Relaxed structures: Pnma Ni3B(010) on Im-3m W(111)

3 cells of Ni3B(010) on 4 of W(111), with [001] along [10-1]; the film is strained by +3.2% and +0.4% in the plane and −1.4% along its normal. The learned potential PET-MAD placed the film on the substrate, for up to three pairs of terminations. DFT then relaxed up to 6 Å on each side of the interface, with the rest of the substrate held and the rest of the film rigid, and the same atoms of each slab alone.

The interface (24 B, 72 Ni and 52 W atoms), relaxed in r2SCAN+rVV10:
148
Lattice="4.4673 0 0 0 15.4751 0 0 0 38.4" pbc="T T F"
W 2.238 3.865 7.396
W 0.005 7.734 7.396
W 2.238 11.603 7.396
W 0.005 15.472 7.396
W 2.24 1.286 8.126
W 0.007 5.154 8.126
W 2.24 9.023 8.126
W 0.007 12.892 8.126
W 0.004 2.573 8.914
W 2.238 6.442 8.914
W 0.004 10.311 8.914
W 2.238 14.18 8.914
W 2.238 3.867 9.883
W 0.004 7.735 9.883
W 2.238 11.604 9.883
W 0.004 15.473 9.883
W 2.237 1.288 10.799
W 0.003 5.157 10.799
W 2.237 9.025 10.799
W 0.003 12.894 10.799
W 0.002 2.579 11.709
W 2.235 6.447 11.709
W 0.002 10.316 11.709
W 2.235 14.185 11.709
W 0 0 12.632
W 2.234 3.869 12.632
W 0 7.738 12.632
W 2.234 11.606 12.632
W 4.467 5.145 13.534
W 0.002 12.883 13.534
W 2.227 1.296 13.562
W 2.242 9.034 13.562
W 2.236 6.451 14.413
W 2.232 14.189 14.413
W 4.451 2.571 14.48
W 0.018 10.308 14.481
W 4.455 0.017 15.373
W 2.219 3.842 15.421
W 0.013 7.755 15.373
W 2.249 11.58 15.421
W 4.465 5.14 16.174
W 0.003 12.878 16.174
W 2.193 1.316 16.312
W 2.275 9.053 16.312
W 2.241 6.432 17.061
W 2.228 14.17 17.061
W 4.411 2.578 17.335
W 0.057 10.315 17.335
W 0.109 7.693 18.088
W 4.36 15.43 18.089
W 2.126 3.953 18.277
W 2.342 11.69 18.277
Ni 4.341 5.121 18.542
Ni 0.127 12.859 18.542
Ni 2.308 1.411 18.861
Ni 2.161 9.149 18.862
Ni 2.58 6.672 19.354
Ni 1.889 14.409 19.354
Ni 3.963 3.231 20.082
Ni 0.507 10.968 20.083
B 1.386 2.621 20.218
B 3.083 10.359 20.217
B 3.059 0.161 20.374
Ni 0.493 0.823 20.37
B 3.256 5.121 20.361
B 1.41 7.898 20.375
Ni 3.977 8.561 20.37
B 1.214 12.858 20.361
Ni 0.506 6.155 20.504
Ni 3.964 13.894 20.505
Ni 1.811 4.201 21.293
Ni 2.659 11.939 21.292
Ni 2.631 1.691 21.481
Ni 1.839 9.428 21.481
Ni 2.683 6.789 21.648
Ni 1.788 14.527 21.648
Ni 0.4 2.401 22.299
Ni 4.027 4.867 22.297
Ni 4.07 10.139 22.299
Ni 0.443 12.605 22.297
Ni 0.451 7.589 22.384
Ni 4.019 15.326 22.384
Ni 1.688 0.607 23.536
Ni 2.731 3.18 23.503
B 0.858 3.9 23.527
Ni 1.677 5.706 23.513
B 3.603 6.475 23.536
Ni 2.782 8.344 23.536
Ni 1.74 10.918 23.502
B 3.612 11.637 23.527
Ni 2.794 13.444 23.513
B 0.867 14.212 23.536
B 3.568 1.373 23.561
B 0.902 9.111 23.561
Ni 0.423 2.363 24.743
Ni 4.048 4.943 24.743
Ni 0.423 7.522 24.743
Ni 4.048 10.101 24.743
Ni 0.423 12.68 24.743
Ni 4.048 15.259 24.743
Ni 2.656 1.658 25.536
Ni 1.814 4.237 25.536
Ni 2.656 6.817 25.536
Ni 1.814 9.396 25.536
Ni 2.656 11.975 25.536
Ni 1.814 14.554 25.536
B 3.114 0.109 26.745
Ni 0.538 0.86 26.726
B 1.356 2.689 26.745
Ni 3.932 3.44 26.725
B 3.114 5.268 26.745
Ni 0.538 6.019 26.726
B 1.356 7.847 26.745
Ni 3.932 8.598 26.725
B 3.114 10.426 26.745
Ni 0.538 11.177 26.726
B 1.356 13.006 26.745
Ni 3.932 13.757 26.725
Ni 2.656 1.656 27.964
Ni 1.815 4.236 27.964
Ni 2.656 6.814 27.964
Ni 1.815 9.395 27.964
Ni 2.656 11.973 27.964
Ni 1.815 14.553 27.964
Ni 0.43 2.363 28.697
Ni 4.041 4.942 28.697
Ni 0.43 7.521 28.697
Ni 4.041 10.1 28.697
Ni 0.43 12.68 28.697
Ni 4.041 15.259 28.697
B 3.601 1.349 29.907
B 0.866 3.926 29.91
B 3.601 6.507 29.907
B 0.866 9.084 29.91
B 3.601 11.665 29.907
B 0.866 14.242 29.91
Ni 1.75 0.583 30.005
Ni 2.717 3.164 30.006
Ni 1.75 5.741 30.005
Ni 2.717 8.322 30.006
Ni 1.75 10.899 30.005
Ni 2.717 13.481 30.006
Ni 0.369 2.382 31.043
Ni 4.095 4.965 31.043
Ni 0.369 7.54 31.043
Ni 4.095 10.123 31.043
Ni 0.369 12.698 31.043
Ni 4.095 15.282 31.043

The strained slab of Pnma Ni3B(010) alone (24 B and 72 Ni atoms), relaxed in r2SCAN+rVV10:
96
Lattice="4.4673 0 0 0 15.4751 0 0 0 25.6" pbc="T T F"
Ni 2.62 1.643 6.88
Ni 1.863 4.221 6.879
Ni 2.62 6.801 6.879
Ni 1.863 9.381 6.879
Ni 2.62 11.959 6.88
Ni 1.863 14.538 6.879
Ni 0.489 0.859 7.93
Ni 3.993 3.439 7.93
Ni 0.489 6.018 7.929
Ni 3.994 8.597 7.93
Ni 0.489 11.176 7.93
Ni 3.993 13.756 7.93
B 3.116 0.094 8.005
B 1.366 2.673 8.005
B 3.116 5.253 8.005
B 1.366 7.832 8.004
B 3.116 10.411 8.006
B 1.366 12.99 8.005
Ni 2.656 1.659 9.232
Ni 1.827 4.238 9.232
Ni 2.656 6.817 9.232
Ni 1.826 9.396 9.232
Ni 2.656 11.976 9.232
Ni 1.827 14.554 9.232
Ni 0.421 2.379 9.97
Ni 4.061 4.958 9.97
Ni 0.421 7.536 9.97
Ni 4.061 10.117 9.97
Ni 0.421 12.695 9.97
Ni 4.061 15.275 9.97
Ni 1.697 0.596 11.206
B 3.597 1.338 11.194
Ni 2.786 3.176 11.206
B 0.886 3.917 11.193
Ni 1.697 5.755 11.206
B 3.597 6.496 11.194
Ni 2.786 8.334 11.206
B 0.886 9.075 11.193
Ni 1.697 10.913 11.206
B 3.597 11.655 11.194
Ni 2.786 13.493 11.206
B 0.886 14.234 11.193
Ni 0.43 2.369 12.404
Ni 4.054 4.949 12.404
Ni 0.43 7.528 12.404
Ni 4.054 10.107 12.404
Ni 0.43 12.686 12.404
Ni 4.054 15.265 12.404
Ni 2.663 1.664 13.197
Ni 1.821 4.243 13.197
Ni 2.663 6.823 13.197
Ni 1.821 9.402 13.197
Ni 2.663 11.981 13.197
Ni 1.821 14.56 13.197
B 3.12 0.115 14.406
Ni 0.545 0.866 14.387
B 1.362 2.695 14.406
Ni 3.938 3.446 14.387
B 3.12 5.274 14.406
Ni 0.545 6.025 14.387
B 1.362 7.853 14.406
Ni 3.938 8.604 14.387
B 3.12 10.432 14.406
Ni 0.545 11.183 14.387
B 1.362 13.012 14.406
Ni 3.938 13.762 14.387
Ni 2.663 1.662 15.625
Ni 1.821 4.242 15.625
Ni 2.663 6.821 15.625
Ni 1.821 9.401 15.625
Ni 2.663 11.979 15.625
Ni 1.821 14.559 15.625
Ni 0.437 2.369 16.358
Ni 4.048 4.948 16.358
Ni 0.437 7.527 16.358
Ni 4.048 10.106 16.358
Ni 0.437 12.685 16.358
Ni 4.048 15.265 16.358
B 3.607 1.355 17.568
B 0.872 3.932 17.572
B 3.607 6.513 17.568
B 0.872 9.09 17.572
B 3.607 11.671 17.568
B 0.872 14.248 17.572
Ni 1.757 0.589 17.666
Ni 2.724 3.17 17.667
Ni 1.757 5.747 17.666
Ni 2.724 8.328 17.667
Ni 1.757 10.905 17.666
Ni 2.724 13.487 17.667
Ni 0.376 2.388 18.704
Ni 4.102 4.971 18.704
Ni 0.376 7.546 18.704
Ni 4.102 10.129 18.704
Ni 0.376 12.705 18.704
Ni 4.102 15.288 18.704

The interface (24 B, 72 Ni and 52 W atoms), relaxed in r2SCAN+rVV10:
148
Lattice="4.4673 0 0 0 15.4751 0 0 0 38.4" pbc="T T F"
W 2.238 3.865 7.488
W 0.005 7.734 7.488
W 2.238 11.603 7.488
W 0.005 15.472 7.488
W 2.24 1.286 8.219
W 0.007 5.154 8.219
W 2.24 9.023 8.219
W 0.007 12.892 8.219
W 0.004 2.573 9.006
W 2.238 6.442 9.006
W 0.004 10.311 9.006
W 2.238 14.18 9.006
W 2.238 3.867 9.976
W 0.004 7.735 9.976
W 2.238 11.604 9.976
W 0.004 15.473 9.976
W 2.237 1.288 10.892
W 0.003 5.157 10.892
W 2.237 9.025 10.892
W 0.003 12.894 10.892
W 0.002 2.579 11.802
W 2.235 6.447 11.802
W 0.002 10.316 11.802
W 2.235 14.185 11.802
W 0 0 12.725
W 2.234 3.869 12.725
W 0 7.738 12.725
W 2.234 11.606 12.725
W 0 5.143 13.623
W 0 12.88 13.623
W 2.224 1.295 13.66
W 2.243 9.033 13.661
W 2.24 6.447 14.518
W 2.226 14.184 14.519
W 4.445 2.568 14.569
W 0.02 10.306 14.57
W 4.448 0.009 15.439
W 0.016 7.746 15.44
W 2.209 3.838 15.516
W 2.255 11.576 15.518
W 0.008 5.132 16.264
W 4.457 12.869 16.264
W 2.17 1.324 16.442
W 2.292 9.062 16.444
W 2.228 6.396 17.185
W 2.235 14.134 17.19
W 4.379 2.581 17.406
W 0.077 10.318 17.405
W 0.118 7.672 18.071
W 4.345 15.415 18.069
W 1.984 3.899 18.539
W 2.467 11.639 18.541
Ni 4.123 5.103 18.566
Ni 0.324 12.843 18.565
Ni 2.494 1.476 19.052
Ni 1.945 9.219 19.059
Ni 2.663 6.858 19.5
Ni 1.773 14.593 19.507
Ni 4.106 3.276 20.006
Ni 0.334 11.015 20.006
Ni 0.363 0.964 20.198
Ni 4.073 8.703 20.193
Ni 0.52 6.266 20.271
Ni 3.914 14.003 20.266
Ni 1.784 2.77 21.143
Ni 2.655 10.506 21.149
B 0.841 4.541 21.222
Ni 2.787 5.182 21.18
B 3.594 12.278 21.219
Ni 1.647 12.919 21.184
Ni 2.691 0.228 21.377
B 3.582 1.972 21.425
B 3.577 7.107 21.434
Ni 1.743 7.965 21.375
B 0.853 9.71 21.424
B 0.855 14.844 21.436
Ni 4.117 3.523 22.499
Ni 0.317 11.261 22.5
Ni 0.402 0.94 22.595
Ni 0.404 6.042 22.585
Ni 4.031 8.678 22.592
Ni 4.027 13.779 22.582
Ni 2.622 1.71 23.33
Ni 1.861 4.229 23.29
Ni 2.637 6.799 23.321
Ni 1.809 9.447 23.33
Ni 2.572 11.966 23.292
Ni 1.795 14.536 23.322
B 1.344 0.625 24.544
Ni 0.513 2.445 24.544
B 3.087 3.205 24.543
Ni 3.919 5.023 24.544
B 1.344 5.783 24.544
Ni 0.513 7.603 24.544
B 3.087 8.363 24.543
Ni 3.919 10.181 24.544
B 1.344 10.942 24.544
Ni 0.513 12.762 24.544
B 3.087 13.522 24.543
Ni 3.919 15.34 24.544
Ni 2.637 1.659 25.759
Ni 1.794 4.238 25.759
Ni 2.637 6.817 25.759
Ni 1.794 9.396 25.759
Ni 2.637 11.976 25.759
Ni 1.794 14.555 25.759
Ni 0.403 0.954 26.552
Ni 4.028 3.533 26.552
Ni 0.403 6.112 26.552
Ni 4.028 8.691 26.552
Ni 0.403 11.271 26.552
Ni 4.028 13.85 26.552
B 3.56 1.977 27.741
B 0.87 4.556 27.742
B 3.56 7.135 27.741
B 0.87 9.714 27.742
B 3.56 12.293 27.741
B 0.87 14.873 27.742
Ni 2.733 0.16 27.79
Ni 1.698 2.74 27.789
Ni 2.733 5.318 27.79
Ni 1.698 7.898 27.789
Ni 2.733 10.477 27.79
Ni 1.698 13.057 27.789
Ni 0.408 0.936 28.939
Ni 4.022 3.514 28.938
Ni 0.408 6.094 28.939
Ni 4.022 8.672 28.938
Ni 0.408 11.252 28.939
Ni 4.022 13.83 28.938
Ni 2.654 1.635 29.892
Ni 1.776 4.214 29.892
Ni 2.654 6.793 29.892
Ni 1.776 9.372 29.892
Ni 2.654 11.952 29.892
Ni 1.776 14.531 29.892
B 1.247 0.652 30.793
B 3.184 3.231 30.791
B 1.247 5.81 30.793
B 3.184 8.39 30.791
B 1.247 10.968 30.793
B 3.184 13.548 30.791
Ni 0.495 2.43 30.932
Ni 3.935 5.01 30.932
Ni 0.495 7.588 30.932
Ni 3.935 10.168 30.932
Ni 0.495 12.746 30.932
Ni 3.935 15.327 30.932

The strained slab of Pnma Ni3B(010) alone (24 B and 72 Ni atoms), relaxed in r2SCAN+rVV10:
96
Lattice="4.4673 0 0 0 15.4751 0 0 0 25.6" pbc="T T F"
Ni 2.584 1.613 7.072
Ni 1.819 4.192 7.073
Ni 2.582 6.767 7.073
Ni 1.815 9.35 7.072
Ni 2.582 11.929 7.072
Ni 1.817 14.506 7.072
Ni 0.357 0.893 7.655
Ni 4.046 3.472 7.654
Ni 0.355 6.051 7.654
Ni 4.042 8.63 7.655
Ni 0.355 11.211 7.654
Ni 4.044 13.788 7.655
Ni 2.771 0.087 8.933
B 3.564 1.937 8.867
Ni 1.631 2.666 8.934
B 0.838 4.516 8.868
Ni 2.772 5.244 8.935
B 3.563 7.094 8.869
Ni 1.631 7.825 8.932
B 0.836 9.675 8.866
Ni 2.77 10.403 8.933
B 3.563 12.253 8.869
Ni 1.63 12.983 8.934
B 0.837 14.833 8.867
Ni 0.384 0.882 10.118
Ni 4.018 3.46 10.118
Ni 0.385 6.04 10.118
Ni 4.018 8.619 10.118
Ni 0.384 11.198 10.118
Ni 4.017 13.778 10.118
Ni 2.617 1.611 10.903
Ni 1.785 4.19 10.903
Ni 2.618 6.77 10.903
Ni 1.785 9.349 10.903
Ni 2.618 11.928 10.903
Ni 1.785 14.508 10.903
B 1.33 0.579 12.113
Ni 0.499 2.399 12.113
B 3.074 3.158 12.112
Ni 3.905 4.977 12.113
B 1.33 5.737 12.113
Ni 0.499 7.557 12.113
B 3.074 8.317 12.112
Ni 3.905 10.135 12.113
B 1.33 10.896 12.113
Ni 0.499 12.715 12.113
B 3.074 13.475 12.112
Ni 3.905 15.294 12.113
Ni 2.623 1.613 13.327
Ni 1.781 4.192 13.328
Ni 2.623 6.771 13.327
Ni 1.781 9.35 13.328
Ni 2.623 11.929 13.327
Ni 1.781 14.509 13.328
Ni 0.389 0.907 14.12
Ni 4.014 3.486 14.121
Ni 0.389 6.066 14.12
Ni 4.014 8.645 14.121
Ni 0.389 11.224 14.12
Ni 4.014 13.803 14.121
B 3.546 1.93 15.309
B 0.856 4.51 15.31
B 3.546 7.089 15.309
B 0.856 9.668 15.31
B 3.546 12.247 15.309
B 0.856 14.826 15.31
Ni 2.719 0.114 15.358
Ni 1.684 2.694 15.357
Ni 2.719 5.272 15.358
Ni 1.684 7.852 15.357
Ni 2.719 10.43 15.358
Ni 1.684 13.01 15.357
Ni 0.394 0.889 16.507
Ni 4.008 3.467 16.507
Ni 0.394 6.048 16.507
Ni 4.008 8.626 16.507
Ni 0.394 11.206 16.507
Ni 4.008 13.784 16.507
Ni 2.64 1.589 17.461
Ni 1.762 4.168 17.46
Ni 2.64 6.747 17.461
Ni 1.762 9.326 17.46
Ni 2.64 11.906 17.461
Ni 1.762 14.484 17.46
B 1.233 0.605 18.361
B 3.171 3.185 18.36
B 1.233 5.764 18.361
B 3.171 8.343 18.36
B 1.233 10.922 18.361
B 3.171 13.502 18.36
Ni 0.481 2.383 18.501
Ni 3.921 4.964 18.501
Ni 0.481 7.542 18.501
Ni 3.921 10.122 18.501
Ni 0.481 12.7 18.501
Ni 3.921 15.281 18.501

The interface (24 B, 72 Ni and 52 W atoms), relaxed in r2SCAN+rVV10:
148
Lattice="4.4673 0 0 0 15.4751 0 0 0 38.4" pbc="T T F"
W 2.238 3.865 7.516
W 0.005 7.734 7.516
W 2.238 11.603 7.516
W 0.005 15.472 7.516
W 2.24 1.286 8.246
W 0.007 5.154 8.246
W 2.24 9.023 8.246
W 0.007 12.892 8.246
W 0.004 2.573 9.034
W 2.238 6.442 9.034
W 0.004 10.311 9.034
W 2.238 14.18 9.034
W 2.238 3.867 10.004
W 0.004 7.735 10.004
W 2.238 11.604 10.004
W 0.004 15.473 10.004
W 2.237 1.288 10.919
W 0.003 5.157 10.919
W 2.237 9.025 10.919
W 0.003 12.894 10.919
W 0.002 2.579 11.829
W 2.235 6.447 11.829
W 0.002 10.316 11.829
W 2.235 14.185 11.829
W 0 0 12.752
W 2.234 3.869 12.752
W 0 7.738 12.752
W 2.234 11.606 12.752
W 2.242 1.28 13.682
W 0.009 5.165 13.674
W 2.226 9.018 13.681
W 4.459 12.904 13.675
W 0.016 2.587 14.537
W 4.451 10.325 14.536
W 2.24 6.446 14.598
W 2.228 14.184 14.599
W 2.264 3.884 15.456
W 4.459 7.727 15.492
W 2.202 11.621 15.456
W 0.008 15.465 15.496
W 2.237 1.296 16.378
W 0.032 5.175 16.419
W 2.23 9.034 16.376
W 4.435 12.913 16.422
W 0.062 2.597 17.231
W 4.403 10.333 17.23
W 2.211 6.438 17.467
W 2.256 14.176 17.472
W 4.445 0.087 18.1
W 2.311 3.785 18.072
W 0.024 7.822 18.094
W 2.151 11.522 18.072
Ni 0.104 4.559 19.202
Ni 4.357 12.279 19.207
B 2.656 0.143 19.482
Ni 3.456 2.006 19.462
B 0.892 2.632 19.453
B 1.799 7.877 19.489
Ni 1.003 9.741 19.463
B 3.562 10.359 19.453
B 2.792 5.285 19.632
B 1.664 13.021 19.632
Ni 3.519 7.006 19.975
Ni 0.944 14.743 19.983
Ni 2.222 3.713 20.634
Ni 1.368 6.182 20.597
Ni 2.235 11.448 20.633
Ni 3.095 13.918 20.587
Ni 1.608 1.318 20.733
Ni 2.847 9.05 20.738
Ni 3.89 0.507 21.432
Ni 0.074 2.992 21.44
Ni 0.564 8.243 21.436
Ni 4.381 10.727 21.441
Ni 3.822 5.351 21.542
Ni 0.635 13.084 21.542
B 0.756 6.58 22.609
Ni 2.734 7.336 22.586
B 3.701 14.318 22.603
Ni 1.722 15.074 22.583
B 0.765 1.448 22.67
Ni 2.638 2.182 22.722
Ni 1.559 4.754 22.713
B 3.69 9.185 22.673
Ni 1.818 9.92 22.723
Ni 2.896 12.493 22.711
B 3.438 3.979 22.839
B 1.017 11.715 22.84
Ni 4.046 0.367 23.874
Ni 0.376 2.955 23.901
Ni 4.013 5.588 23.93
Ni 0.409 8.105 23.877
Ni 4.078 10.693 23.902
Ni 0.442 13.327 23.929
Ni 1.806 1.112 24.698
Ni 2.649 3.691 24.698
Ni 1.806 6.271 24.698
Ni 2.649 8.85 24.698
Ni 1.806 11.429 24.698
Ni 2.649 14.008 24.698
B 3.098 0.079 25.914
Ni 3.933 1.897 25.913
B 1.358 2.658 25.914
Ni 0.523 4.477 25.913
B 3.098 5.237 25.914
Ni 3.933 7.056 25.913
B 1.358 7.816 25.914
Ni 0.523 9.636 25.913
B 3.098 10.396 25.914
Ni 3.933 12.214 25.913
B 1.358 12.975 25.914
Ni 0.523 14.794 25.913
Ni 1.803 1.107 27.12
Ni 2.652 3.686 27.12
Ni 1.803 6.265 27.12
Ni 2.652 8.844 27.12
Ni 1.803 11.424 27.12
Ni 2.652 14.003 27.12
Ni 4.036 0.393 27.903
Ni 0.419 2.972 27.903
Ni 4.036 5.552 27.903
Ni 0.419 8.131 27.903
Ni 4.036 10.71 27.903
Ni 0.419 13.289 27.903
B 0.858 1.442 29.139
Ni 2.795 2.173 29.081
B 3.593 4.02 29.137
Ni 1.659 4.753 29.08
B 0.858 6.6 29.139
Ni 2.795 7.331 29.081
B 3.593 9.178 29.137
Ni 1.659 9.911 29.08
B 0.858 11.758 29.139
Ni 2.795 12.489 29.081
B 3.593 14.337 29.137
Ni 1.659 15.069 29.08
Ni 4.07 0.396 30.367
Ni 0.382 2.976 30.367
Ni 4.07 5.554 30.367
Ni 0.382 8.135 30.367
Ni 4.07 10.713 30.367
Ni 0.382 13.293 30.367
Ni 1.841 1.115 30.926
Ni 2.61 3.695 30.926
Ni 1.841 6.273 30.926
Ni 2.61 8.853 30.926
Ni 1.841 11.431 30.926
Ni 2.61 14.012 30.926

The strained slab of Pnma Ni3B(010) alone (24 B and 72 Ni atoms), relaxed in r2SCAN+rVV10:
96
Lattice="4.4673 0 0 0 15.4751 0 0 0 25.6" pbc="T T F"
Ni 3.931 1.903 7.113
Ni 0.519 4.482 7.112
Ni 3.932 7.062 7.112
Ni 0.519 9.641 7.113
Ni 3.932 12.22 7.112
Ni 0.518 14.799 7.112
B 3.197 0.099 7.212
B 1.253 2.679 7.212
B 3.198 5.258 7.212
B 1.253 7.837 7.212
B 3.197 10.416 7.212
B 1.252 12.995 7.212
Ni 1.787 1.086 8.132
Ni 2.662 3.665 8.133
Ni 1.788 6.244 8.132
Ni 2.663 8.823 8.133
Ni 1.788 11.402 8.132
Ni 2.662 13.981 8.132
Ni 4.024 0.383 9.091
Ni 0.425 2.963 9.091
Ni 4.025 5.542 9.091
Ni 0.425 8.12 9.091
Ni 4.025 10.701 9.091
Ni 0.424 13.279 9.091
Ni 2.75 2.177 10.23
Ni 1.699 4.757 10.231
Ni 2.751 7.336 10.231
Ni 1.698 9.915 10.23
Ni 2.75 12.494 10.231
Ni 1.698 15.074 10.23
B 0.876 1.424 10.291
B 3.573 4.003 10.29
B 0.876 6.582 10.292
B 3.573 9.162 10.29
B 0.876 11.741 10.291
B 3.572 14.32 10.291
Ni 4.042 0.398 11.493
Ni 0.406 2.977 11.493
Ni 4.042 5.556 11.493
Ni 0.406 8.136 11.493
Ni 4.042 10.714 11.493
Ni 0.406 13.294 11.493
Ni 1.803 1.119 12.264
Ni 2.645 3.698 12.263
Ni 1.803 6.277 12.264
Ni 2.645 8.856 12.263
Ni 1.803 11.435 12.264
Ni 2.645 14.014 12.263
B 3.094 0.086 13.479
Ni 3.929 1.904 13.479
B 1.354 2.664 13.479
Ni 0.52 4.484 13.478
B 3.094 5.244 13.479
Ni 3.929 7.062 13.479
B 1.354 7.823 13.479
Ni 0.52 9.642 13.478
B 3.094 10.402 13.479
Ni 3.929 12.221 13.479
B 1.354 12.981 13.479
Ni 0.52 14.8 13.478
Ni 1.8 1.113 14.685
Ni 2.649 3.692 14.685
Ni 1.8 6.272 14.685
Ni 2.649 8.851 14.685
Ni 1.8 11.43 14.685
Ni 2.649 14.009 14.685
Ni 4.033 0.4 15.468
Ni 0.416 2.979 15.468
Ni 4.033 5.558 15.468
Ni 0.416 8.137 15.468
Ni 4.033 10.717 15.468
Ni 0.416 13.296 15.468
Ni 2.791 2.179 16.646
Ni 1.656 4.759 16.645
Ni 2.791 7.338 16.646
Ni 1.656 9.918 16.645
Ni 2.791 12.496 16.646
Ni 1.656 15.076 16.645
B 0.854 1.448 16.704
B 3.589 4.026 16.702
B 0.854 6.606 16.704
B 3.589 9.185 16.702
B 0.854 11.765 16.704
B 3.589 14.343 16.702
Ni 4.067 0.402 17.933
Ni 0.378 2.983 17.932
Ni 4.067 5.561 17.933
Ni 0.378 8.141 17.932
Ni 4.067 10.719 17.933
Ni 0.378 13.3 17.932
Ni 1.837 1.121 18.492
Ni 2.607 3.701 18.491
Ni 1.837 6.28 18.492
Ni 2.607 8.86 18.491
Ni 1.837 11.438 18.492
Ni 2.607 14.018 18.491
